Relaxed structures: ZnS0.5625Te0.4375/Hg0.375Mg0.625S on GaAs(001)

Each layer is strained to the substrate's lattice, and an alloy is one quasirandom cell.

A superlattice of the two layers (Hg9Mg15S39Te9Zn24), relaxed in r2SCAN:
96
Lattice="7.9917 0 0 0 7.9917 0 0 0 34.7191" pbc="T T T"
Zn 0.133 0.004 0.665
Zn 3.86 7.959 0.731
Zn 0.001 3.987 0.809
Zn 4.015 4.028 0.888
S 1.969 0.019 2.106
S 1.974 3.986 2.111
Te 6.019 0.014 2.168
S 6.034 3.98 2.181
Zn 1.883 5.992 3.342
Zn 1.98 2.016 3.438
Zn 6.15 5.846 3.589
Zn 6.003 2.136 3.664
S 0.082 2.022 4.849
S 3.907 2.025 4.846
S 0.103 5.973 4.877
Te 3.93 5.979 4.934
Zn 0.145 0.016 6.152
Zn 0.152 3.982 6.169
Zn 3.829 0.198 6.324
Zn 3.803 3.806 6.349
S 1.934 0.057 7.704
Te 6.038 0.078 7.701
S 1.922 3.937 7.708
Te 6.029 3.943 7.711
Zn 1.973 5.974 8.931
Zn 1.856 2.019 9.1
Zn 5.969 6.016 9.234
Zn 6.2 2.005 9.431
S 0.123 2.044 10.724
Te 3.936 2.016 10.7
Te 0.069 5.988 10.719
Te 3.889 5.969 10.728
Zn 0.189 0.189 12.127
Zn 0.033 3.852 12.246
Zn 3.793 0.016 12.314
Zn 3.968 3.969 12.409
Te 6.044 0.05 13.613
S 6.039 3.913 13.601
S 1.927 0.066 13.699
S 1.948 3.93 13.652
Zn 6.159 5.817 14.948
Zn 1.86 5.971 14.856
Zn 1.977 2.025 15.071
Zn 5.972 2.134 15.165
S 0.038 5.865 16.323
S 3.955 2.044 16.433
S 0.008 2.091 16.403
Te 3.982 5.976 16.354
Hg 7.973 7.942 17.817
Mg 0.025 4.004 17.922
Mg 3.991 0.153 17.979
Mg 3.968 3.873 18.05
S 6.02 4.077 19.35
S 1.967 4.075 19.4
S 2.034 7.933 19.41
S 5.943 7.941 19.415
Hg 1.978 2.004 20.9
Hg 6.018 2.033 20.89
Mg 2.011 6 20.916
Mg 5.98 5.987 20.898
S 4 5.909 22.345
S 7.988 5.982 22.297
S 7.99 1.996 22.481
S 4 2.061 22.479
Mg 3.998 4.026 23.91
Hg 3.999 7.947 23.905
Hg 0.004 4.045 24.012
Hg 0.003 7.916 23.969
S 2.108 4.002 25.458
S 5.89 4.001 25.455
S 2.015 7.98 25.541
S 5.982 7.981 25.538
Mg 2.028 2.018 26.899
Mg 5.972 2.016 26.892
Mg 2.032 5.968 26.901
Mg 5.968 5.97 26.892
S 0 5.88 28.24
S 0 2.07 28.277
S 4.005 6.001 28.339
S 4.004 2.005 28.365
Mg 4.021 4.017 29.764
Mg 7.976 3.992 29.782
Hg 0.007 7.954 29.752
Mg 4.003 7.986 29.768
S 2.006 4.115 31.132
S 5.994 4.094 31.204
S 2.078 7.915 31.265
S 5.926 7.902 31.269
Hg 2.049 2.079 32.64
Hg 5.961 2.017 32.706
Mg 2.008 5.953 32.731
Mg 5.992 5.977 32.777
S 0.034 2.033 34.218
S 3.977 5.946 34.197
S 0.027 5.955 34.167
S 3.974 2.039 34.317
